Relaxed structures: amorphous Al64Si31P5 oxide

A learned potential made each cell by melting and quenching, and DFT then relaxed it at 0 K.

A cell of the glass, with its volume free (Al24O63P2Si11), relaxed in r2SCAN+rVV10:
100
Lattice="10.6733 0 0 0 10.6733 0 0 0 10.6733" pbc="T T T"
O 8.15 7.857 0.025
O 2.959 0.35 0.231
Al 2.931 2.136 0.243
Si 9.103 6.517 0.286
O 6.21 2.748 0.369
O 4.202 8.707 0.416
O 1.247 2.659 0.472
O 10.055 10.44 0.463
O 10.663 6.833 0.609
Al 4.231 6.905 0.845
O 5.256 5.389 1.238
Al 4.931 3.61 1.332
O 8.285 1.443 1.615
O 10.058 3.885 1.588
O 5.85 0.067 1.69
Al 6.599 1.583 1.707
O 8.307 5.929 1.726
Si 9.547 0.525 1.759
P 0.556 2.919 1.785
O 3.703 2.41 1.924
Al 5.04 9.31 1.901
O 2.906 7.048 1.996
O 5.696 7.687 2.074
Al 6.516 6.175 2.218
O 0.073 1.542 2.326
O 6.062 2.989 2.698
O 1.063 9.007 2.669
O 1.462 3.531 2.828
Al 9.323 4.862 2.817
Si 2.413 8.183 2.978
O 9.372 10.126 2.982
O 3.622 9.342 3.134
Al 2.98 2.87 3.455
O 6.326 5.414 3.821
Si 10.618 9.492 3.76
O 8.457 3.892 4.007
Al 6.732 3.665 4.118
O 3.636 4.305 4.206
O 10.301 5.412 4.181
O 2.575 1.342 4.296
O 2.011 7.261 4.298
O 5.224 0.7 4.452
O 10.084 8.074 4.461
Al 3.676 10.614 4.473
Al 3.054 5.793 4.795
O 0.583 10.357 4.913
O 7.567 7.411 5.016
O 0.071 2.677 5.055
Al 0.465 6.646 5.088
Al 1.034 1.32 5.246
Al 6.159 6.435 5.232
Al 9.751 3.99 5.269
O 4.411 6.947 5.282
O 6.608 2.711 5.537
Si 8.895 7.965 5.679
Si 5.641 1.462 5.805
O 3.634 9.507 5.823
O 1.648 5.555 5.934
O 8.749 9.375 6.319
O 9.883 6.886 6.503
Si 4.021 8.132 6.505
O 4.337 1.948 6.605
O 6.357 0.284 6.765
O 6.274 5.697 6.791
O 1.674 1.481 6.857
O 9.434 4.349 7.028
O 9.087 1.331 7.13
Al 8.081 0 7.172
O 5.493 8.167 7.293
O 2.921 7.417 7.397
Al 2.148 5.879 7.582
Al 3.944 2.947 7.916
Al 9.258 2.79 7.988
O 3.264 4.61 7.968
Al 9.748 5.838 8.043
Si 6.215 6.783 7.966
O 7.764 7.321 8.17
P 1.318 1.657 8.302
Al 5.626 10.352 8.343
O 0.274 2.728 8.571
O 5.402 3.671 8.684
O 0.783 6.148 8.654
O 4.03 9.777 8.745
O 7.384 9.811 8.758
O 0.942 0.326 8.888
O 2.68 2.116 8.948
O 9.841 8.759 8.939
O 5.693 1.205 9.13
O 7.932 2.861 9.074
Si 8.285 8.508 9.201
O 5.468 6.331 9.306
Si 6.412 2.606 9.429
Al 4.237 5.013 9.467
O 9.029 5.598 9.643
Al 0.264 9.757 9.857
O 1.768 8.743 10.083
Si 3.232 9.652 10.134
O 3.075 6.263 10.233
Al 1.409 6.904 10.207
O 3.794 3.706 10.593

A cell of the glass, with its volume free (Al24O65P2Si12), relaxed in r2SCAN+rVV10:
103
Lattice="10.7918 0 0 0 10.7918 0 0 0 10.7918" pbc="T T T"
O 2.786 2.336 0.01
Si 1.316 1.756 0.143
O 0.299 2.942 0.331
O 6.529 2.77 0.488
O 9.783 9.684 0.512
O 0.084 5.824 0.629
Al 7.959 9.305 0.603
Al 7.715 3.927 0.803
O 7.125 5.583 0.763
O 7.031 0.014 1.031
O 3.45 7.378 1.319
O 1.161 0.681 1.385
O 7.128 8.013 1.393
Al 0.517 9.178 1.523
P 7.315 6.587 1.886
O 8.579 3.52 2.26
Al 10.485 6.167 2.32
O 8.748 6.487 2.419
O 2.25 9.631 2.482
O 0.773 7.596 2.636
Si 6.723 0.161 2.689
O 3.285 1.602 2.657
Si 2.04 0.448 2.777
O 4.426 3.917 2.766
Al 2.685 7.821 2.809
O 6.212 6.289 2.926
O 10.5 9.662 3.011
O 5.281 10.317 3.071
O 6.933 1.678 3.242
O 7.879 10.011 3.258
Al 4.678 5.582 3.369
P 3.609 2.87 3.497
Si 8.288 2.61 3.553
O 0.207 5.108 3.555
O 2.958 6.144 3.565
O 9.468 1.529 3.945
O 2.237 3.483 3.881
Al 9.356 10.61 3.881
O 1.275 0.829 4.109
O 3.929 8.229 4.132
Al 10.768 8.497 4.365
Si 4.74 9.623 4.463
Si 1.159 4.468 4.613
O 4.3 2.498 4.78
O 9.568 7.327 4.797
O 8.19 3.511 4.888
O 3.661 10.607 5.14
O 4.76 5.742 5.208
Al 3.193 6.785 5.225
O 1.453 8.101 5.317
O 0.233 3.358 5.441
O 9.916 9.812 5.366
Al 0.756 1.639 5.541
O 5.928 9.404 5.514
O 7.369 6.083 5.677
O 1.742 5.4 5.883
Al 3.808 1.303 5.976
Si 8.769 6.78 6.04
Al 9.361 3.778 6.1
Si 5.981 5.563 6.328
O 2.229 1.745 6.556
O 6.139 3.978 6.623
O 9.757 5.515 6.587
O 3.31 7.626 6.8
O 5.362 1.298 6.888
Si 1.799 8.33 6.917
Al 6.202 10.375 6.927
Al 9.474 10.508 6.893
O 0.002 0.876 6.954
O 7.823 0.045 7.088
Al 0.603 5.641 7.34
O 8.499 7.835 7.262
O 1.813 9.748 7.549
Si 5.754 2.788 7.639
O 9.518 3.098 7.638
O 5.643 6.438 7.617
O 0.897 7.316 7.835
Al 1.58 0.648 7.915
Al 4.568 7.676 8.084
O 5.144 9.398 8.117
O 4.449 3.238 8.453
O 9.838 9.687 8.477
O 6.953 2.447 8.631
O 3.183 0.772 8.682
Si 8.811 8.372 8.768
Al 8.61 2.724 8.99
O 0.601 5.189 9.05
Al 4.285 10.356 9.328
O 3.515 7.358 9.428
O 0.725 0.822 9.639
Al 3.988 2.076 9.628
O 9.587 7.283 9.616
O 7.655 9.042 9.673
O 5.292 0.858 9.904
O 8.652 1.171 9.936
Al 0.443 6.877 9.899
Al 9.942 10.779 9.897
O 8.861 3.992 10.198
Al 10.555 4.397 10.434
Al 6.867 1.305 10.502
O 3.578 9.631 10.69
Si 3.056 8.128 10.761
O 1.332 8.23 10.78

A cell of the glass, with its volume free (Al24O65P2Si12), relaxed in r2SCAN+rVV10:
103
Lattice="10.9858 0 0 0 10.9858 0 0 0 10.9858" pbc="T T T"
O 5.238 2.102 0.003
P 9.46 9.225 0.163
O 4.021 6.29 0.279
Al 10.621 6.389 0.345
Si 3.061 9.743 0.437
Al 6.863 2.779 0.529
O 10.519 8.195 0.458
O 1.613 10.417 0.608
O 8.176 1.566 0.774
O 9.506 5.191 0.927
Si 4.784 0.806 1.079
O 8.429 9.341 1.285
O 3.446 1.408 1.728
Si 4.508 6.126 1.882
O 3.635 9.262 1.856
O 6.016 0.444 2.005
O 4.456 4.476 1.966
O 5.97 6.703 2.143
O 6.613 2.98 2.232
Al 7.478 1.287 2.547
Si 9.708 5.199 2.525
O 10.873 6.443 2.51
Si 8.641 9.341 2.92
O 10.284 3.743 2.99
O 3.454 6.76 2.952
Si 5.368 3.665 3.055
O 10.257 9.366 3.197
Al 3.04 1.845 3.347
Al 3.141 8.439 3.253
O 8.456 5.586 3.411
O 8.306 10.847 3.365
Al 7.052 6.596 3.549
Al 0.114 7.819 3.539
O 1.69 2.852 3.616
O 7.826 8.203 3.583
O 10.66 1.142 3.726
O 1.519 8.899 3.741
O 4.531 2.58 3.872
Si 0.136 2.76 3.941
O 5.951 4.77 4.058
Al 0.649 10.515 4.14
O 2.515 0.297 4.244
O 7.75 1.9 4.27
Al 9.17 0.67 4.812
O 3.957 9.056 4.765
O 5.138 0.303 5.084
O 6.196 6.886 5.147
O 10.63 7.505 5.13
Si 3.693 10.651 5.28
Al 6.603 1.142 5.381
O 10.749 3.036 5.504
Al 5.193 5.38 5.495
Al 4.97 7.963 5.738
O 10.641 10.707 5.712
O 8.01 0.257 6.14
O 4.008 6.55 6.152
O 4.79 3.93 6.341
O 1.912 4.811 6.618
Si 10.968 7.435 6.651
O 3.05 10.788 6.729
Al 0.806 3.572 6.77
O 6.389 1.87 6.991
O 10.06 6.144 7.143
O 1.493 7.503 7.114
O 5.305 8.943 7.106
Al 2.651 6.211 7.213
Si 5.201 2.907 7.463
Al 10.513 10.42 7.497
O 10.178 8.632 7.557
O 1.394 2.213 7.678
O 7.472 8.001 7.817
Al 7.665 0.702 7.861
Al 2.348 0.752 7.987
O 4.077 2.007 8.224
O 8.44 4.49 8.222
P 6.304 8.905 8.262
Si 9.866 5.216 8.447
O 9.302 0.31 8.475
O 0.045 4.096 8.513
O 0.928 10.675 8.536
O 5.888 3.808 8.626
Al 9.006 7.81 8.618
O 6.693 10.35 8.557
O 3.34 6.236 8.87
O 7.852 2.08 9.191
Si 7.405 3.695 9.155
Al 1.11 2.833 9.383
O 5.652 8.212 9.459
O 9.707 6.417 9.555
O 2.32 1.253 9.783
Al 4.137 7.48 9.883
O 8.655 8.877 9.929
Al 3.76 2.276 9.966
O 2.639 3.675 10.038
Al 9.198 1.21 10.227
O 10.878 1.856 10.236
Al 0.834 0.238 10.292
Al 2.68 5.411 10.34
O 2.974 8.653 10.254
O 7.333 4.17 10.66
O 1.139 5.842 10.802
O 10.069 10.63 10.912
O 4.288 10.76 10.922

A cell of the glass, with its volume free (Al24O63P2Si11), relaxed in r2SCAN+rVV10:
100
Lattice="10.6462 0 0 0 10.6462 0 0 0 10.6462" pbc="T T T"
O 4.05 0.496 0.002
O 9.389 6.934 0.354
O 0.677 8.723 0.491
Si 5.204 7.107 0.713
Al 7.99 7.89 0.664
Al 7.105 2.644 0.909
O 3.531 2.943 1.118
Al 0.168 6.399 1.236
O 4.893 8.606 1.159
O 4.344 5.884 1.275
O 8.937 2.952 1.366
Al 4.078 10.126 1.383
O 6.74 6.856 1.481
O 8.132 9.401 1.498
O 7.004 0.998 1.57
O 0.054 4.726 1.614
O 6.254 4.008 1.82
Al 4.393 4.218 1.838
O 2.468 9.929 2.034
Al 1.021 9.016 2.177
Si 9.524 4.057 2.442
P 7.612 10.52 2.406
O 0.678 7.328 2.634
Al 6.819 5.499 2.705
O 4.348 0.49 2.864
O 8.457 5.117 2.975
O 8.841 0.456 3.133
Al 2.501 0.472 3.435
O 6.638 9.954 3.408
O 4.072 4.062 3.514
O 0.581 10.187 3.459
O 10.118 3.246 3.732
O 1.904 2.09 3.798
O 1.568 4.888 3.962
Al 1.163 6.568 4.196
Al 5.085 10.312 4.233
Si 1.115 3.395 4.289
O 5.802 5.833 4.269
Si 9.915 10.624 4.32
O 2.486 7.632 4.521
Si 4.69 4.674 4.807
O 7.733 7.525 4.841
O 3.176 10.199 4.831
O 4.961 8.594 5.059
O 7.747 2.43 5.181
O 10.425 6.775 5.185
O 9.33 9.445 5.2
O 10.151 1.148 5.347
Al 6.134 7.28 5.4
Si 3.266 8.664 5.431
O 5.638 0.754 5.538
Al 9.445 2.722 5.499
O 5.489 3.552 5.67
Si 8.945 6.898 5.719
O 0.515 3.412 5.82
Si 6.343 2.209 5.852
O 3.726 5.455 5.872
O 8.371 5.427 6.103
O 2.984 3.144 6.675
Al 8.838 9.567 6.836
O 3.041 8.518 6.987
Si 3.069 4.672 7.184
O 6.073 7.065 7.213
O 8.958 7.805 7.184
O 9.269 3.187 7.308
O 7.14 9.768 7.255
Al 5.588 0.109 7.361
O 3.799 0.4 7.483
O 6.312 1.852 7.522
Al 0.42 3.361 7.597
Al 8.44 4.705 7.634
Al 2.852 1.788 7.718
O 1.503 4.953 7.699
O 1.003 1.631 7.788
O 9.913 10.401 7.972
O 6.798 4.547 8.343
O 4.04 5.057 8.388
Al 5.544 5.84 8.409
Al 6.484 8.42 8.414
Al 3.34 9.482 8.443
O 5.161 9.506 8.619
P 0.401 0.458 8.699
O 9.442 5.651 8.695
O 0.459 7.538 8.777
Al 6.624 2.878 8.898
Al 9.34 7.396 8.947
O 1.61 10.236 8.905
Al 0.574 5.494 9.143
O 3.169 2.498 9.229
O 0.197 3.717 9.428
O 7.869 8.25 9.538
O 2.986 8.27 9.708
O 5.637 6.962 9.767
O 8.022 2.626 9.882
O 10.48 1.108 9.965
Si 1.483 7.9 10.012
O 5.624 2.569 10.297
Al 9.731 2.687 10.337
Si 4.008 2.093 10.509
O 1.39 6.267 10.567

A cell of the glass, with its volume free (Al24O65P2Si12), relaxed in r2SCAN+rVV10:
103
Lattice="10.641 0 0 0 10.641 0 0 0 10.641" pbc="T T T"
O 4.652 2.741 0.038
Al 10.255 2.349 0.189
O 1.584 5.925 0.314
Si 5.788 9.893 0.39
O 9.508 4.027 0.529
Al 3.249 6.469 0.629
Si 7.948 4.306 1.018
Al 0.519 4.753 1.007
O 4.474 5.256 0.972
O 4.858 0.217 1.223
Al 3.854 1.595 1.193
Al 8.185 8.863 1.544
O 8.77 10.568 1.488
O 8.032 5.789 1.707
O 6.473 9.046 1.711
O 3.62 7.658 1.875
O 7.627 3.113 2.001
O 10.377 1.879 2.113
O 10.564 6.094 2.112
Al 5.239 7.986 2.462
O 1.126 4.115 2.571
O 2.859 1.78 2.676
Si 9.117 6.461 2.673
Si 9.314 0.828 2.802
O 9.027 8.078 2.805
O 5.284 2.28 3.035
Al 1.231 2.485 3.113
O 6.333 6.877 3.318
O 2.808 5.966 3.525
Al 6.873 2.822 3.564
Al 1.047 5.777 3.556
O 4.463 8.882 3.74
O 8.199 1.498 3.796
Al 2.928 7.745 3.761
O 1.049 7.779 3.832
O 10.052 10.461 3.876
Si 3.993 2.029 3.991
O 6.819 4.528 4.105
O 9.263 5.927 4.2
P 6.232 5.865 4.473
Al 10.44 8.808 4.507
O 0.948 1.95 4.684
O 3.455 3.329 4.707
Al 5.283 9.952 4.83
O 4.259 0.714 4.891
O 7.086 10.005 4.879
Al 3.129 5.009 5.043
O 4.831 5.84 4.957
O 1.225 5.234 5.242
Al 0.166 0.71 5.477
Al 7.761 0.863 5.565
O 6.639 2.257 5.553
O 7.171 6.461 5.632
O 3.109 7.812 5.568
O 9.022 8.206 5.57
Si 8.833 6.541 5.66
O 0.738 9.718 5.829
O 5.517 8.871 6.285
O 9.355 1.156 6.368
Al 7.388 8.936 6.521
Si 4.196 7.992 6.725
O 5.669 4.392 6.838
O 3.135 5.19 6.823
Al 0.864 5.854 6.838
O 9.719 5.869 6.756
Si 6.486 3.049 7.012
Al 1.6 9.181 7.288
O 7.286 10.608 7.271
O 7.975 3.264 7.516
Si 4.535 5.276 7.595
O 4.941 6.843 7.564
O 1.184 7.484 7.605
O 3.354 8.98 7.728
Al 9.301 2.244 7.853
O 0.263 2.782 7.936
O 8.002 7.95 8.039
O 5.671 2.107 8.115
O 1.389 10.638 8.299
O 2.825 2.904 8.392
Al 6.206 0.449 8.542
O 1.162 5.116 8.468
Si 1.405 3.519 8.767
O 4.565 0.15 9.073
Al 3.97 1.862 9.142
O 4.613 4.768 9.108
O 9.511 9.579 9.085
P 8.978 8.135 9.225
Al 1.316 6.741 9.325
O 10.108 7.146 9.449
Al 3.63 8.864 9.513
O 8.967 1.814 9.608
O 3.077 7.162 9.628
Si 1.576 0.133 9.911
O 7.021 10.623 10.125
Al 8.956 0.159 10.213
O 5.183 8.629 10.268
O 2.69 1.254 10.449
O 1.033 3.362 10.412
O 2.171 9.373 10.395
Si 5.176 4.318 10.533
O 6.805 4.387 10.515
O 0.168 0.611 10.606
O 8.229 8.177 10.593

A cell of the glass, with its volume free (Al25O64PSi12), relaxed in r2SCAN+rVV10:
102
Lattice="10.6578 0 0 0 10.6578 0 0 0 10.6578" pbc="T T T"
O 5.961 2.53 0.328
O 4.974 6.093 0.421
O 3.111 8.039 0.414
Al 0.162 6.631 0.664
O 7.486 4.944 0.758
O 1.964 6.014 0.984
O 4.416 0.078 1.134
O 9.375 2.551 1.052
O 7.515 7.809 1.144
Al 1.301 4.315 1.213
O 10.331 5.061 1.314
O 10.653 8.176 1.327
O 9.187 10.432 1.36
Al 8.822 4.205 1.562
Si 5.478 2.972 1.774
O 3.89 3.386 1.792
Al 2.86 7.451 2.147
Si 9.948 9.288 2.247
Al 9.448 1.174 2.397
Si 4.782 10.108 2.536
O 5.828 4.408 2.689
O 6.215 1.998 2.77
O 1.578 3.755 2.774
Al 7.344 8.341 2.793
O 4.115 8.672 2.826
O 6.408 9.88 2.75
Al 4.091 4.62 3.079
O 0.213 10.393 3.085
O 3.851 6.327 3.162
O 1.675 7.897 3.327
O 8.968 8.536 3.307
O 8.602 4.373 3.388
O 6.479 6.973 3.519
O 10.39 2.126 3.684
Al 6.996 5.25 3.674
O 4.55 0.429 3.837
O 8.324 0.849 3.771
Al 6.534 0.75 3.863
Si 2.012 3.369 4.247
Al 4.784 7.602 4.168
Al 0.707 0.676 4.464
O 2.143 1.781 4.646
Al 9.625 3.433 4.608
O 3.428 4.01 4.585
Si 1.843 8.412 4.826
O 2.106 10.065 4.939
Al 3.414 0.59 5.147
O 5.657 8.876 5.082
O 0.733 3.948 5.189
O 6.602 4.96 5.305
Al 8.532 0.847 5.532
O 3.263 7.769 5.485
O 6.719 0.935 5.628
O 0.491 8.187 5.623
O 8.315 9.573 5.842
O 10.352 0.697 6.001
O 8.745 2.721 5.989
Si 6.788 8.92 6.231
O 7.176 7.364 6.428
Al 9.699 8.581 6.433
Si 6.52 5.893 6.611
O 4.193 0.878 6.678
Si 0.92 4.658 6.722
O 2.002 5.79 6.718
O 10.06 5.01 6.942
O 4.976 6.119 6.981
Al 3.386 6.751 7.012
Al 5.956 0.817 7.25
Al 8.11 3.421 7.548
O 6.318 9.762 7.504
Si 0.15 0.496 7.65
O 7.615 5.153 7.581
O 9.402 7.388 7.641
O 1.731 0.613 7.691
O 1.39 3.469 7.74
O 10.174 9.676 7.8
O 6.735 2.363 7.91
Al 3.353 0.851 8.269
Al 9.227 5.739 8.34
O 10.086 1.434 8.741
O 3.229 7.439 8.704
O 5.196 0.91 8.993
O 9.093 3.879 9.045
O 3.441 2.483 9.051
Si 2.233 3.556 9.12
Al 10.03 8.303 9.051
Al 5.557 2.724 9.311
O 5.791 4.456 9.288
O 2.837 4.967 9.422
O 3.384 10.017 9.354
O 7.053 6.797 9.624
Si 2.565 8.643 9.635
O 1.011 8.706 9.561
O 10.112 6.536 9.743
O 8.488 8.853 9.75
Al 9.987 2.67 9.96
O 6.038 9.01 10.235
Al 4.962 10.338 10.207
Al 3.441 6.311 10.296
P 7.296 8.169 10.35
O 1.099 3.271 10.365
Si 6.315 5.47 10.405
